Relaxed structures from a DFT study of the gas-phase oxidative addition Rh(CH2CHCH2)(CO) + HCl → RhH(CH2CHCH2)Cl(CO)

They can include metastable forms and fragments. Learned potentials proposed many of the starting structures.

A free molecule (4 C, 1 Cl, 6 H, 1 O and 1 Rh atoms, singlet), relaxed in ωB97X-D3(BJ):
13
pbc="F F F"
Rh 0.423 0.641 0.207
C -0.743 -1.093 0.66
H -0.323 -1.945 1.202
H -1.648 -0.662 1.109
C -0.566 -1.022 -0.749
H 0.104 -1.738 -1.237
C -0.911 0.157 -1.431
H -1.779 0.748 -1.109
H -0.589 0.314 -2.463
C 1.366 0.933 1.844
O 1.946 1.095 2.805
Cl 1.061 2.687 -0.688
H 1.659 -0.114 -0.151

The reactants' complex (4 C, 1 Cl, 6 H, 1 O and 1 Rh atoms, singlet), relaxed in ωB97X-D3(BJ):
13
pbc="F F F"
Rh -0.032 0.583 0.208
C 0.153 -0.559 -1.639
H -0.889 -0.557 -1.982
H 0.905 -0.332 -2.401
C 0.517 -1.335 -0.52
H 1.565 -1.614 -0.366
C -0.414 -1.447 0.553
H -1.482 -1.571 0.33
H -0.084 -1.93 1.478
C -0.201 1.071 2.004
O -0.286 1.3 3.126
Cl 0.207 2.761 -0.862
H 0.041 3.629 0.07
